Relaxed surfaces of Zr5Al3 (I4/mcm)

Miller indices refer to the conventional cell with roughly a = 11.1 Å, c = 5.4 Å. A slab's termination, or an adsorbate's site, needn't be the most stable one. Unless it was free, the lattice is the bulk crystal's, which may come from another functional.

A (101) slab (18 Al and 30 Zr atoms, net moment 15.9 μB), relaxed in r2SCAN:
48
Lattice="8.3064 0 0 0.8675 8.2609 0 0 0 28.7468" pbc="T T F"
Zr 1.57 4.681 7.806
Al 6.347 0.714 8.17
Al 2.142 1.946 8.283
Zr 6.928 6.152 8.315
Zr 4.811 3.191 8.358
Zr 1.561 7.659 8.557
Al 3.884 5.935 8.805
Zr 7.829 2.933 9.23
Zr 3.924 0.267 9.814
Al 8.749 5.459 10.38
Zr 2.795 3.637 10.595
Al 1.287 1.157 10.734
Zr 5.896 5.273 10.717
Zr 7.821 8.155 10.914
Al 5.468 2.404 11.164
Zr 2.773 6.715 11.557
Zr 8.136 3.109 12.367
Al 5.443 7.345 12.722
Zr 3.087 1.59 13.013
Al 0.431 0.379 13.169
Zr 5.022 4.501 13.151
Zr 8.122 6.132 13.34
Al 2.172 4.398 13.56
Zr 6.079 1.276 13.995
Zr 3.095 6.985 14.752
Al 7.002 3.863 15.187
Zr 1.052 2.129 15.407
Zr 4.152 3.76 15.595
Al 8.742 7.882 15.578
Zr 6.087 6.671 15.733
Al 3.731 0.916 16.024
Zr 1.038 5.152 16.38
Zr 6.401 1.546 17.19
Al 3.706 5.857 17.583
Zr 1.353 0.106 17.833
Zr 3.278 2.988 18.029
Al 7.887 7.104 18.012
Zr 6.379 4.624 18.152
Al 0.425 2.802 18.367
Zr 5.25 7.994 18.933
Zr 1.345 5.328 19.517
Al 5.29 2.326 19.942
Zr 7.613 0.601 20.19
Zr 2.246 2.109 20.432
Zr 4.362 5.07 20.388
Al 7.032 6.315 20.464
Al 2.827 7.547 20.577
Zr 7.604 3.58 20.941

A (110) slab (12 Al and 20 Zr atoms, net moment 10 μB), relaxed in r2SCAN with the first 11 atoms held:
32
Lattice="5.3687 0 0 2.6844 7.8606 0 0 0 29.1297" pbc="T T F"
Zr 5.369 1.108 12.178
Zr 5.369 6.752 12.178
Al 2.684 1.358 13.769
Zr 1.342 3.93 13.769
Zr 4.027 3.93 13.769
Al 2.684 6.503 13.769
Zr 5.369 1.108 15.361
Zr 5.369 6.752 15.361
Al 5.369 3.93 16.342
Zr 2.684 2.339 16.591
Zr 2.684 5.522 16.591
Zr 2.684 0.966 7.605
Zr 2.684 6.894 7.605
Al 2.684 3.93 8.279
Zr 5.369 2.29 8.744
Zr 5.369 5.571 8.744
Al 1.342 0 9.882
Al 4.027 0 9.882
Zr 2.684 2.351 10.889
Zr 2.684 5.51 10.889
Al 5.369 3.93 11.168
Al 1.342 0 17.729
Al 4.027 0 17.729
Zr 5.369 2.358 18.809
Zr 5.369 5.502 18.809
Al 2.684 3.93 19.051
Zr 2.684 1.138 20.096
Zr 2.684 6.723 20.096
Al 5.369 1.327 21.495
Zr 4.098 3.93 21.495
Zr 6.64 3.93 21.495
Al 5.369 6.534 21.495

A (211) slab (18 Al and 30 Zr atoms, net moment 13.8 μB), relaxed in r2SCAN:
48
Lattice="8.3064 0 0 -2.6025 10.9485 0 0 0 25.4854" pbc="T T F"
Zr 5.832 4.455 7.788
Zr 0.044 9.434 7.878
Zr 5.238 7.664 7.985
Al -0.433 6.519 8.106
Zr 4.961 0.885 8.274
Al 2.083 1.335 8.57
Al 2.854 9.262 9.07
Zr 5.526 10.568 9.089
Zr 0.962 4.178 9.249
Al 3.631 5.691 9.195
Al 6.943 2.483 9.665
Zr 4.074 2.833 9.956
Al -1.289 8.263 10.06
Zr 6.365 5.47 10.401
Zr 1.335 7.111 10.399
Zr 0.517 10.455 10.638
Zr 4.35 7.886 11.157
Zr 1 1.966 11.344
Zr 6.089 0.292 11.383
Zr 3.264 4.586 11.827
Al -2.146 10.078 11.853
Al 0.399 4.913 12.174
Zr 6.376 3.214 12.648
Al 3.698 1.85 12.686
Zr -0.672 7.734 12.837
Al 2.006 9.099 12.799
Al 5.305 6.036 13.312
Al 7.849 0.87 13.632
Zr 2.439 6.362 13.659
Zr 4.704 8.982 14.141
Zr -0.386 10.656 14.102
Zr 1.354 3.062 14.328
Zr 5.187 0.493 14.847
Zr 4.369 3.837 15.086
Zr -0.661 5.478 15.085
Al 6.993 2.686 15.425
Zr 1.63 8.115 15.529
Al -1.24 8.466 15.82
Zr 4.742 6.771 16.237
Al 2.073 5.257 16.291
Zr 0.178 0.381 16.397
Al 2.85 1.686 16.415
Al 3.621 9.613 16.916
Zr 0.742 10.064 17.212
Al 6.137 4.43 17.379
Zr 0.465 3.284 17.5
Zr 5.66 1.514 17.608
Zr -0.128 6.494 17.697

A (001) slab (24 Al and 40 Zr atoms, net moment 21.7 μB), relaxed in r2SCAN:
64
Lattice="11.1166 0 0 0 11.1166 0 0 0 25.7375" pbc="T T F"
Al 0 0 7.608
Zr 0 5.558 7.551
Zr 8.698 0.898 8.922
Al 3.673 1.831 8.912
Zr 0.825 2.489 8.925
Al 9.269 3.724 8.928
Al 1.848 7.393 8.928
Zr 10.292 8.628 8.925
Al 7.444 9.286 8.912
Zr 2.419 10.219 8.922
Zr 6.433 3.091 9.02
Zr 3.019 4.689 9.022
Zr 8.098 6.428 9.022
Zr 4.683 8.026 9.02
Zr 5.558 0 10.051
Al 5.558 5.558 10.081
Al 0 0 10.21
Zr 0 5.558 10.176
Zr 2.435 0.858 11.522
Al 7.378 1.79 11.514
Zr 4.724 3.123 11.473
Zr 7.979 4.702 11.523
Zr 3.138 6.415 11.523
Zr 6.392 7.994 11.473
Al 3.739 9.327 11.514
Zr 8.682 10.258 11.522
Zr 10.228 2.411 11.559
Al 1.812 3.71 11.587
Al 9.305 7.407 11.587
Zr 0.889 8.706 11.559
Zr 5.558 0 12.818
Al 5.558 5.558 12.844
Al 0 0 12.893
Zr 0 5.558 12.919
Zr 8.696 0.857 14.215
Al 3.746 1.848 14.151
Zr 6.447 3.147 14.178
Al 9.297 3.768 14.224
Zr 3.124 4.7 14.216
Zr 7.993 6.417 14.216
Al 1.82 7.348 14.224
Zr 4.67 7.969 14.178
Al 7.37 9.268 14.151
Zr 2.421 10.26 14.215
Zr 0.834 2.436 14.264
Zr 10.283 8.681 14.264
Al 5.558 5.558 15.527
Zr 5.558 0 15.562
Al 0 0 15.656
Zr 0 5.558 15.687
Zr 2.54 0.87 16.716
Zr 10.242 2.468 16.718
Zr 0.875 8.649 16.718
Zr 8.577 10.247 16.716
Al 7.406 1.834 16.81
Zr 4.733 3.07 16.813
Al 1.886 3.728 16.826
Zr 7.977 4.66 16.815
Zr 3.14 6.456 16.815
Al 9.231 7.389 16.826
Zr 6.383 8.047 16.813
Al 3.711 9.282 16.81
Al 5.558 5.558 18.129
Zr 5.558 0 18.186

A (411) slab (30 Al and 50 Zr atoms, net moment 27.5 μB), relaxed in r2SCAN:
80
Lattice="11.2535 0 0 1.6488 12.2346 0 0 0 26.0777" pbc="T T F"
Al 8.365 7.082 7.619
Zr 3.624 8.815 7.738
Zr 7.81 0.731 7.772
Al 11.935 9.778 7.842
Zr 5.697 5.852 8.083
Zr 6.263 11.561 8.189
Al 2.831 1.753 8.318
Al 10.315 1.852 8.325
Zr 0.869 4.105 8.316
Zr 8.54 4.322 8.339
Zr 2.748 11.707 8.421
Zr 9.023 9.831 8.582
Zr 5.731 2.461 8.689
Al 2.69 6.386 8.684
Al 6.407 8.642 8.667
Zr 10.97 7.061 8.931
Zr 3.739 3.907 9.99
Al 4.531 10.088 10.047
Zr 11.252 11.69 9.951
Al 6.576 0.151 10.17
Zr 1.908 8.873 10.363
Zr 8.187 7.006 10.477
Zr 0.8 2.149 10.581
Al 6.465 4.595 10.557
Al 10.27 4.689 10.638
Zr 4.738 7.222 10.632
Zr 8.493 2.307 10.698
Zr 3.602 0.514 10.873
Al 10.155 9.196 11.099
Zr 1.756 5.398 11.227
Zr 7.115 9.916 11.319
Al 2.616 11.538 11.28
Zr 5.768 2.289 12.305
Zr 11.115 6.853 12.416
Al 10.298 0.728 12.46
Al 2.758 3.033 12.575
Zr 9.338 11.66 12.786
Zr 8.181 4.982 12.921
Al 2.637 7.542 13.012
Zr 4.363 9.899 12.969
Zr 4.697 5.21 13.109
Al 6.423 7.566 13.066
Zr 12.133 10.126 13.156
Zr 10.976 3.448 13.292
Al 6.303 12.075 13.503
Al 8.367 2.145 13.617
Zr 9.199 8.255 13.661
Zr 1.644 0.584 13.773
Al 6.445 3.57 14.797
Zr 1.945 5.192 14.759
Zr 7.304 9.71 14.851
Al 10.159 5.912 14.979
Zr 3.81 2.359 15.205
Zr 10.172 0.567 15.38
Zr 4.323 7.886 15.445
Al 10.044 10.419 15.439
Zr 6.612 0.725 15.496
Al 2.595 10.514 15.521
Zr 12.127 8.102 15.601
Zr 7.152 6.235 15.715
Al 0.836 2.722 15.907
Al 4.529 5.02 16.03
Zr 9.062 3.418 16.126
Zr 5.322 11.201 16.088
Zr 9.344 8.048 17.147
Zr 1.681 0.412 17.389
Al 2.654 6.467 17.411
Al 6.371 8.722 17.393
Zr 11.291 5.278 17.496
Zr 6.312 3.401 17.657
Zr 11.774 10.786 17.739
Al 8.35 1.021 17.752
Al 4.58 1.121 17.76
Zr 8.191 11.003 17.762
Zr 2.798 3.547 17.889
Zr 3.363 9.256 17.995
Al 8.379 5.331 18.235
Zr 10.855 2.143 18.305
Zr 5.436 6.293 18.34
Al 11.949 8.026 18.459

A (111) slab (30 Al and 50 Zr atoms, net moment 24.7 μB), relaxed in r2SCAN:
80
Lattice="12.3452 0 0 -2.3348 12.1224 0 0 0 26.0835" pbc="T T F"
Al 8.876 1.132 7.804
Zr 8.36 6.398 8.36
Zr 10.325 8.756 8.377
Al 4.36 1.488 8.461
Zr 11.459 2.154 8.502
Al 5.506 5.544 8.512
Zr 4.426 11.55 8.55
Zr -0.525 5.551 8.617
Zr 2.763 6.695 8.567
Al -1.746 11.698 8.55
Zr 6.945 2.989 8.981
Al 1.643 3.825 8.978
Zr 1.044 10.839 9.022
Zr 7.824 10.905 9.043
Zr 5.791 8.361 9.094
Al 9.558 4.068 9.739
Al 0.455 8.08 9.779
Zr 2.163 1.241 10.364
Zr 4.216 3.686 10.371
Al 8.307 8.423 10.507
Zr 3.075 9.133 10.648
Zr 8.958 1.314 10.657
Zr 5.563 0.489 10.801
Al 11.734 0.48 10.795
Al 4.44 6.547 10.828
Zr 10.586 6.555 10.812
Zr 7.195 5.68 10.942
Zr -1.563 10.041 10.982
Al 5.493 10.757 11.061
Zr 1.652 5.837 11.244
Zr -0.389 3.362 11.251
Al 6.624 2.943 11.986
Al 1.03 11.102 11.981
Zr 6.023 8.272 12.554
Zr 8.031 10.717 12.554
Al 2.187 3.304 12.708
Zr 9.192 4.015 12.826
Zr 0.473 8.379 12.857
Al 10.606 1.468 13.035
Al 3.242 7.485 13.049
Zr 9.425 7.513 13.027
Zr 4.423 1.44 13.057
Zr 1.03 0.574 13.227
Zr 4.656 4.938 13.257
Al -0.684 5.649 13.375
Zr 7.825 0.682 13.53
Zr 3.482 10.359 13.529
Al 7.225 6.01 14.097
Al -1.862 9.973 14.103
Zr -0.149 3.116 14.84
Zr 1.892 5.591 14.833
Al 6.02 10.319 15.022
Zr 6.653 3.273 15.142
Zr 0.732 11.035 15.101
Zr 3.262 2.398 15.271
Al 9.408 2.406 15.256
Al 2.114 8.474 15.288
Zr 8.285 8.464 15.282
Zr 4.89 7.64 15.426
Zr 8.438 11.942 15.435
Al 5.541 0.53 15.577
Zr 9.632 5.267 15.713
Zr -0.66 7.712 15.72
Al 1.048 0.874 16.304
Al 4.29 4.886 16.344
Zr 8.057 0.592 16.99
Zr 3.69 10.171 17.04
Al -0.14 5.128 17.106
Zr 6.903 5.964 17.103
Zr -1.876 10.236 17.062
Zr 11.085 2.258 17.517
Zr 2.028 3.402 17.466
Al 0.914 9.378 17.533
Zr 7.087 9.525 17.534
Al 8.342 3.409 17.571
Zr 2.389 6.799 17.582
Al 9.488 7.465 17.623
Zr 3.523 0.198 17.706
Zr 5.488 2.555 17.723
Al 4.972 7.821 18.28

A (321) slab (24 Al and 40 Zr atoms, net moment 23 μB), relaxed in r2SCAN:
64
Lattice="8.3064 0 0 3.9688 14.9373 0 0 0 24.7224" pbc="T T F"
Al 3.587 4.774 7.65
Al 6.99 7.279 7.665
Zr 8.926 14.76 7.798
Al 2.121 0.34 8.019
Zr 8.745 9.624 8.021
Zr 6.72 12.292 7.984
Zr 1.082 3.253 8.079
Zr 9.603 6.386 8.457
Zr 3.463 10.555 8.54
Al 6.981 1.699 8.812
Zr 6.366 4.74 8.848
Al 6.116 9.545 8.925
Zr 3.81 13.756 8.919
Zr 4.119 2.128 9.01
Zr 4.331 7.229 8.973
Al 9.45 12.386 9.074
Al 10.296 8.796 10.195
Zr 3.264 4.231 10.426
Al 5.279 11.709 10.372
Zr 7.093 13.976 10.448
Zr 7.635 7.524 10.49
Zr 1.018 1.573 10.563
Al 8.692 4.626 10.658
Zr 7.916 10.667 10.963
Zr 10.062 14.871 10.957
Zr 4.664 9.061 11.422
Zr 6.36 3.124 11.516
Al 5.287 6.03 11.505
Zr 10.936 11.564 11.504
Zr 2.405 6.389 11.695
Al 4.434 13.868 11.708
Al 3.701 1.777 11.878
Al 8.574 13.16 12.844
Al 7.841 1.069 13.014
Zr 9.87 8.549 13.027
Zr 1.339 3.373 13.219
Al 6.989 8.907 13.218
Zr 5.915 11.813 13.207
Zr 7.611 5.876 13.3
Zr 2.213 0.066 13.766
Zr 4.359 4.271 13.759
Al 3.584 10.311 14.065
Zr 4.64 7.414 14.233
Zr 11.257 13.364 14.159
Zr 5.182 0.961 14.274
Zr 9.011 10.706 14.296
Al 6.996 3.229 14.35
Al 1.979 6.141 14.527
Al 2.825 2.551 15.648
Zr 7.944 7.708 15.749
Zr 8.157 12.809 15.713
Zr 8.465 1.181 15.803
Al 6.159 5.392 15.797
Zr 5.909 10.197 15.875
Al 5.295 13.238 15.91
Zr 8.812 4.383 16.183
Zr 2.672 8.552 16.266
Zr 11.193 11.684 16.643
Zr 5.555 2.645 16.738
Zr 3.53 5.314 16.701
Al 10.154 14.598 16.703
Zr 3.349 0.178 16.924
Al 5.285 7.659 17.057
Al 8.688 10.163 17.073

A (112) slab (30 Al and 50 Zr atoms, net moment 29.5 μB), relaxed in r2SCAN:
80
Lattice="8.3064 0 0 0 15.7213 0 0 0 27.7016" pbc="T T F"
Al 0.2 0.072 7.552
Al 4.616 14.345 7.824
Zr 5.909 1.175 8.212
Al 6.957 3.962 8.443
Zr 5.821 6.76 8.352
Zr 7.255 13.339 8.525
Zr 4.338 11.647 8.635
Zr 4.136 3.972 8.7
Zr 7.298 10.262 8.668
Zr 1.005 2.378 9.17
Al 1.323 11.807 9.187
Zr 1.025 5.428 9.284
Zr 2.163 14.636 9.406
Zr 2.211 9.027 9.632
Al 7.919 7.833 9.965
Al 7.851 0.01 10.062
Al 3.673 1.365 10.102
Al 3.634 6.513 10.161
Zr 5.238 8.988 10.557
Zr 5.211 14.625 10.608
Zr 6.341 5.557 10.934
Al 6.135 11.812 10.873
Zr 6.347 2.329 10.953
Zr 3.294 11.806 11.234
Zr 3.258 3.922 11.338
Zr 0.183 10.17 11.642
Zr 0.172 13.381 11.627
Al 0.382 3.908 11.769
Zr 1.352 1.096 12.056
Zr 1.324 6.74 12.066
Al 2.841 14.359 12.528
Al 7.007 0.011 12.594
Al 6.994 7.853 12.584
Al 2.873 9.217 12.563
Zr 4.333 1.112 13.135
Zr 4.343 6.749 13.141
Al 5.287 3.923 13.437
Zr 5.526 10.206 13.491
Zr 5.5 13.375 13.48
Zr 2.423 11.792 13.82
Zr 2.414 3.93 13.882
Zr 7.643 2.347 14.221
Zr 7.617 5.516 14.21
Al 7.855 11.798 14.265
Zr 0.494 8.972 14.561
Zr 0.503 14.61 14.567
Al 1.963 6.504 15.139
Al 6.149 7.868 15.118
Al 6.136 15.711 15.107
Al 1.996 1.362 15.174
Zr 3.512 8.982 15.636
Zr 3.485 14.626 15.646
Al 4.454 11.814 15.933
Zr 4.664 2.341 16.075
Zr 4.653 5.551 16.059
Zr 1.578 11.8 16.364
Zr 1.542 3.916 16.468
Zr 6.795 13.392 16.749
Al 7.007 3.909 16.829
Zr 6.802 10.165 16.768
Zr 7.932 1.096 17.093
Zr 7.905 6.733 17.145
Al 1.202 9.208 17.541
Al 1.164 14.356 17.6
Al 5.292 15.712 17.64
Al 5.223 7.888 17.737
Zr 2.625 6.694 18.069
Zr 2.673 1.085 18.295
Zr 3.811 10.293 18.418
Al 3.513 3.914 18.515
Zr 3.832 13.344 18.532
Zr 5.844 5.46 19.034
Zr 0.7 11.749 19.001
Zr 0.499 4.075 19.067
Zr 5.888 2.382 19.176
Zr 7.322 8.962 19.35
Al 6.186 11.76 19.258
Zr 7.234 14.547 19.49
Al 0.221 1.376 19.878
Al 4.637 15.649 20.15

A (301) slab (24 Al and 40 Zr atoms, net moment 19.2 μB), relaxed in r2SCAN with the first 24 atoms held:
64
Lattice="11.1166 0 0 5.5583 9.7851 0 0 0 26.964" pbc="T T F"
Al 7.377 7.491 11.331
Al 9.298 4.191 11.386
Zr 10.247 7.139 11.84
Zr 3.121 0.454 12.074
Al 5.558 2.053 12.121
Zr 11.117 2.053 12.121
Zr 3.121 3.652 12.167
Zr 4.688 6.751 12.402
Al 12.936 6.4 12.911
Al 14.856 9.7 12.856
Zr 11.987 9.349 13.365
Zr 7.996 2.663 13.599
Al 5.558 4.262 13.646
Zr 11.117 4.262 13.646
Zr 7.996 5.861 13.692
Zr 6.428 8.96 13.927
Al 1.819 2.124 14.38
Al 9.298 8.609 14.436
Zr 4.688 1.773 14.889
Zr 3.121 4.872 15.124
Al 5.558 6.471 15.171
Zr 11.117 6.471 15.171
Zr 14.237 8.07 15.217
Zr 10.247 1.385 15.452
Al 11.176 5.135 7.566
Zr 5.397 4.945 7.685
Zr 13.675 6.78 7.729
Zr 2.477 3.749 7.774
Zr 6.543 0.238 8.029
Al 7.399 3.109 8.411
Al 14.806 9.55 8.387
Zr 10.314 2.647 8.865
Zr 5.644 7.373 8.985
Al 11.056 7.445 8.964
Zr 8.68 5.766 9.053
Zr 8.641 9.153 9.172
Zr 4.716 2.353 9.393
Al 1.865 2.012 9.933
Al 3.779 5.328 9.885
Zr 11.981 4.939 10.315
Zr 13.511 8.006 10.519
Zr 8.015 1.423 10.638
Zr 5.559 9.585 10.596
Al 11.107 9.621 10.613
Zr 6.423 4.611 10.866
Al 9.299 4.323 15.848
Al 7.354 1.046 15.976
Zr 6.438 3.948 16.384
Zr 7.972 7.059 16.646
Al 5.557 8.697 16.685
Zr 11.164 8.694 16.687
Zr 2.444 0.565 16.894
Zr 11.937 3.584 16.97
Al 3.746 3.234 17.345
Al 12.957 6.433 17.399
Zr 4.683 6.195 17.865
Zr 8.738 2.682 18.124
Zr 14.145 9.241 18.108
Zr 5.603 1.314 18.202
Al 11.076 1.04 18.32
Zr 10.079 5.78 18.321
Al 9.387 8.645 18.829
Al 7.229 5.266 18.883
Zr 6.66 8.232 19.196

A (100) slab (12 Al and 20 Zr atoms, net moment 12 μB), relaxed in r2SCAN with the first 14 atoms held:
32
Lattice="5.3687 0 0 0 11.1166 0 0 0 25.1675" pbc="T T F"
Zr 2.684 2.438 10.369
Zr 0 8.679 10.369
Al 1.342 0 11.239
Al 4.027 0 11.239
Zr 1.342 5.558 11.239
Zr 4.027 5.558 11.239
Zr 0 2.438 12.109
Zr 2.684 8.679 12.109
Al 2.684 3.739 13.058
Al 0 7.377 13.058
Zr 2.684 0.87 13.677
Zr 0 10.247 13.677
Zr 0 4.688 14.36
Zr 2.684 6.428 14.36
Al 2.684 1.576 7.671
Al 0 9.541 7.671
Zr 2.684 4.563 8.303
Zr 0 6.553 8.303
Zr 0 0.953 8.819
Zr 2.684 10.163 8.819
Al 0 3.76 9.38
Al 2.684 7.356 9.38
Al 0 1.798 14.943
Al 2.684 9.319 14.943
Zr 2.684 3.109 15.914
Zr 0 8.008 15.914
Zr 1.342 0 16.735
Zr 4.027 0 16.735
Al 1.342 5.558 16.844
Al 4.027 5.558 16.844
Zr 0 2.99 17.48
Zr 2.684 8.127 17.48

A (210) slab (30 Al and 50 Zr atoms, net moment 20.2 μB), relaxed in r2SCAN:
80
Lattice="5.3687 0 0 0 24.8575 0 0 0 26.57" pbc="T T F"
Al 0 19.91 7.639
Zr 2.684 10.639 7.836
Zr 2.684 14.093 7.916
Al 0 0.683 8.21
Zr 2.684 2.39 8.215
Al 0 9.144 8.184
Al 1.35 5.039 8.267
Al 4.019 5.039 8.267
Zr 1.325 17.45 8.405
Zr 4.044 17.45 8.405
Zr 0 22.626 8.366
Zr 0 12.116 8.511
Zr 2.684 7.706 8.666
Zr 2.684 20.633 8.848
Al 0 14.999 9.139
Zr 2.684 24.279 9.122
Zr 0 3.097 9.979
Zr 0 6.774 10.129
Al 2.684 12.378 10.118
Zr 0 19.805 10.513
Zr 1.325 9.922 10.729
Zr 4.043 9.922 10.729
Zr 2.684 15.236 10.672
Al 2.684 18.269 10.736
Zr 2.684 4.604 10.823
Al 2.684 1.653 10.896
Al 1.354 22.36 10.851
Al 4.015 22.36 10.851
Zr 0 0.067 11.135
Zr 0 13.133 11.42
Zr 0 16.808 11.5
Al 2.684 7.493 11.558
Al 0 4.924 12.419
Zr 2.684 20.506 12.65
Zr 2.684 24.176 12.728
Zr 2.684 12.335 13.025
Zr 0 7.771 13.153
Al 0 10.75 13.205
Zr 1.331 2.486 13.285
Zr 4.037 2.486 13.285
Al 1.347 14.915 13.285
Al 4.022 14.915 13.285
Al 0 19.079 13.365
Zr 0 22.058 13.417
Zr 2.684 17.494 13.545
Zr 2.684 5.653 13.842
Zr 2.684 9.323 13.92
Al 0 0.048 14.151
Al 2.684 22.336 15.012
Zr 0 13.021 15.071
Zr 0 16.696 15.15
Zr 0 4.905 15.435
Zr 2.684 0.368 15.747
Al 2.684 3.318 15.674
Al 1.354 7.469 15.719
Al 4.015 7.469 15.719
Al 2.684 11.56 15.834
Zr 1.325 19.907 15.841
Zr 4.043 19.907 15.841
Zr 2.684 14.593 15.898
Zr 0 10.024 16.057
Zr 0 23.055 16.441
Al 2.684 17.451 16.452
Zr 0 1.875 16.591
Zr 2.684 5.55 17.448
Al 0 14.831 17.431
Zr 2.684 9.196 17.722
Zr 2.684 22.123 17.904
Zr 0 17.713 18.059
Zr 0 7.203 18.204
Zr 1.325 12.379 18.165
Zr 4.044 12.379 18.165
Al 1.35 24.79 18.303
Al 4.019 24.79 18.303
Zr 2.684 2.582 18.355
Al 0 4.289 18.36
Al 0 20.685 18.386
Zr 2.684 15.736 18.654
Zr 2.684 19.19 18.734
Al 0 9.919 18.931

A (310) slab (18 Al and 30 Zr atoms, net moment 14.1 μB), relaxed in r2SCAN with the first 16 atoms held:
48
Lattice="5.3687 0 0 2.6844 17.5769 0 0 0 25.0574" pbc="T T F"
Zr 2.684 2.588 11.015
Al 1.342 0 11.07
Al 4.027 0 11.07
Zr 5.369 14.989 11.124
Al 2.684 13.454 11.613
Al 2.684 7.574 11.677
Zr 2.684 10.492 11.998
Zr 5.369 12.142 12.548
Zr 5.369 2.037 12.666
Zr 1.342 5.273 12.828
Zr 4.027 5.273 12.828
Zr 5.369 8.509 12.989
Zr 2.684 15.981 13.107
Zr 2.684 0.054 13.657
Al 2.684 2.972 13.978
Al 5.369 14.669 14.042
Al 1.336 7.11 7.535
Al 4.033 7.11 7.535
Zr 5.369 9.716 7.702
Zr 5.369 4.475 7.808
Al 2.684 2.778 8.03
Al 5.369 14.676 8.265
Zr 5.369 17.485 8.57
Zr 5.369 1.653 9.095
Zr 2.684 9.096 9.169
Zr 4.046 12.311 9.356
Zr 6.691 12.311 9.356
Zr 2.684 15.575 9.369
Zr 2.684 5.397 9.501
Zr 5.369 7.076 10.134
Al 5.369 10.014 10.498
Al 5.369 4.118 10.565
Zr 2.684 13.142 14.526
Zr 2.684 7.948 14.61
Al 4.033 10.556 14.586
Al 6.704 10.556 14.586
Al 5.369 0.526 15.204
Al 5.369 6.418 15.179
Zr 5.369 3.474 15.373
Zr 2.684 5.172 15.936
Zr 2.684 1.414 16.308
Zr 5.369 12.583 16.276
Zr 4.018 15.778 16.264
Zr 6.719 15.778 16.264
Zr 5.369 8.927 16.562
Zr 2.684 10.676 17.1
Al 2.684 7.92 17.416
Al 2.684 13.471 17.38

A (110) slab (24 Al and 40 Zr atoms, net moment 17.8 μB), relaxed in r2SCAN:
64
Lattice="5.3687 0 0 0 15.7213 0 0 0 30.7213" pbc="T T F"
Al 2.684 9.221 7.659
Zr 1.412 11.791 7.692
Zr 3.957 11.791 7.692
Al 2.684 14.361 7.659
Zr 0 8.913 9.016
Zr 0 14.669 9.016
Zr 2.684 1.022 9.169
Zr 2.684 6.839 9.169
Al 2.684 3.93 9.886
Al 0 11.791 10.114
Zr 2.684 10.216 10.345
Zr 2.684 13.366 10.345
Zr 0 2.32 10.386
Zr 0 5.541 10.386
Al 1.333 7.892 11.438
Al 4.035 7.892 11.438
Al 1.333 15.69 11.438
Al 4.035 15.69 11.438
Zr 2.684 2.337 12.458
Zr 2.684 5.524 12.458
Zr 0 10.211 12.594
Zr 0 13.371 12.594
Al 0 3.93 12.766
Al 2.684 11.791 12.822
Zr 0 1.11 13.758
Zr 0 6.75 13.758
Zr 2.684 8.978 13.797
Zr 2.684 14.604 13.797
Al 2.684 1.363 15.321
Zr 1.345 3.93 15.334
Zr 4.023 3.93 15.334
Al 2.684 6.498 15.321
Al 0 9.224 15.4
Zr 1.339 11.791 15.388
Zr 4.03 11.791 15.388
Al 0 14.358 15.4
Zr 0 1.117 16.925
Zr 0 6.743 16.925
Zr 2.684 8.971 16.963
Zr 2.684 14.611 16.963
Al 0 3.93 17.9
Al 2.684 11.791 17.956
Zr 2.684 2.351 18.128
Zr 2.684 5.51 18.128
Zr 0 10.197 18.263
Zr 0 13.385 18.263
Al 1.351 0.032 19.283
Al 4.018 0.032 19.283
Al 1.351 7.829 19.283
Al 4.018 7.829 19.283
Zr 2.684 10.18 20.336
Zr 2.684 13.401 20.336
Zr 0 2.355 20.376
Zr 0 5.505 20.376
Al 2.684 3.93 20.607
Al 0 11.791 20.836
Zr 0 8.883 21.553
Zr 0 14.699 21.553
Zr 2.684 1.052 21.706
Zr 2.684 6.808 21.706
Zr 1.272 3.93 23.029
Zr 4.096 3.93 23.029
Al 0 1.361 23.062
Al 0 6.5 23.062
